Relaxed crystal structures

Na2O (Fm-3m), relaxed in SCAN:
{"group": "Fm-3m", "cell": {"a": 5.479}, "sites": [["Na", "8c", 0.25, 0.25, 0.25], ["O", "4a", 0, 0, 0]]}

SbO(AsO4) (C2/c), relaxed in r2SCAN:
{"group": "C2/c", "cell": {"a": 6.751, "b": 8.569, "c": 7.139, "beta": 114.5}, "sites": [["Sb", "4b", 0, 0.5, 0], ["As", "4e", 0, 0.179, 0.25], ["O", "8f", 0.1908, 0.0657, 0.4252], ["O", "8f", 0.1111, 0.2911, 0.1239], ["O", "4e", 0, 0.5822, 0.25]]}

Sb2O3F4 (C2/c), relaxed in r2SCAN:
{"group": "C2/c", "cell": {"a": 16.722, "b": 5.228, "c": 5.444, "beta": 92.05}, "sites": [["Sb", "8f", 0.897, 0.7255, 0.274], ["O", "4e", 0, 0.8832, 0.25], ["O", "8f", 0.9178, 0.5744, 0.5881], ["F", "8f", 0.87, 0.9459, 0.9646], ["F", "8f", 0.7864, 0.6871, 0.2648]]}

Cs2O (R-3m), relaxed in SCAN:
{"group": "R-3m", "cell": {"a": 4.175, "c": 20.018}, "sites": [["Cs", "6c", 0, 0, 0.2582], ["O", "3a", 0, 0, 0]]}

AlOCl (Pmmn), relaxed in SCAN:
{"group": "Pmmn", "origin": 2, "cell": {"a": 3.614, "b": 3.14, "c": 7.981}, "sites": [["Al", "2b", 0.25, 0.75, 0.1027], ["O", "2a", 0.25, 0.25, 0.952], ["Cl", "2a", 0.25, 0.25, 0.3121]]}

Si2O3F2 (P321), relaxed in r2SCAN:
{"group": "P321", "cell": {"a": 5.084, "c": 4.787}, "sites": [["Si", "2d", "1/3", "2/3", 0.1033], ["F", "2d", "1/3", "2/3", 0.4331], ["O", "3e", 0.4178, 0, 0]]}

TeO3 (R-3c), relaxed in SCAN:
{"group": "R-3c", "cell": {"a": 4.934, "c": 13.061}, "sites": [["Te", "6b", 0, 0, 0], ["O", "18e", 0.6371, 0, 0.25]]}

LiOH (P4/nmm), relaxed in SCAN:
{"group": "P4/nmm", "origin": 1, "cell": {"a": 3.5, "c": 4.266}, "sites": [["Li", "2a", 0, 0, 0], ["O", "2c", 0, 0.5, 0.1994], ["H", "2c", 0, 0.5, 0.4242]]}

As2O3F4 (C2/c), relaxed in r2SCAN:
{"group": "C2/c", "cell": {"a": 16.072, "b": 5.306, "c": 5.115, "beta": 93.55}, "sites": [["As", "8f", 0.9026, 0.6825, 0.2285], ["O", "4e", 0, 0.8409, 0.25], ["O", "8f", 0.9243, 0.5883, 0.563], ["F", "8f", 0.872, 0.8996, 0.9871], ["F", "8f", 0.799, 0.6577, 0.2797]]}

P2O3F4 (C2/c), relaxed in r2SCAN:
{"group": "C2/c", "cell": {"a": 13.009, "b": 6.522, "c": 6.41, "beta": 94.26}, "sites": [["P", "8f", 0.9059, 0.6886, 0.1051], ["O", "4e", 0, 0.7719, 0.25], ["O", "8f", 0.8954, 0.5289, 0.5667], ["F", "8f", 0.9142, 0.826, 0.9141], ["F", "8f", 0.8152, 0.7906, 0.2032]]}
